Relaxed surfaces of CaGaN (P4/nmm)

Miller indices refer to the conventional cell with roughly a = 3.6 Å, c = 7.6 Å. A slab's termination, or an adsorbate's site, needn't be the most stable one. Unless it was free, the lattice is the bulk crystal's, which may come from another functional.

A (110) slab (10 Ca, 10 Ga and 10 N atoms), relaxed in r2SCAN+rVV10:
30
Lattice="5.0126 0 0 0 7.4878 0 0 0 25.0452" pbc="T T F"
Ga 0 0.646 7.478
Ca 2.506 2.647 7.539
Ca 0 4.841 7.539
Ga 2.506 6.842 7.478
N 0 2.475 7.571
N 2.506 5.013 7.571
Ga 2.506 0.61 10.028
N 2.506 2.457 10.01
Ca 0 2.623 10.034
Ca 2.506 4.865 10.034
N 0 5.03 10.01
Ga 0 6.877 10.028
Ga 0 0.607 12.523
N 0 2.455 12.523
Ca 2.506 2.627 12.523
Ca 0 4.861 12.523
N 2.506 5.033 12.523
Ga 2.506 6.881 12.523
Ga 2.506 0.61 15.017
N 2.506 2.457 15.036
Ca 0 2.623 15.011
Ca 2.506 4.865 15.011
N 0 5.03 15.036
Ga 0 6.877 15.017
N 0 2.475 17.474
Ca 2.506 2.647 17.506
Ca 0 4.841 17.506
N 2.506 5.013 17.474
Ga 0 0.646 17.567
Ga 2.506 6.842 17.567
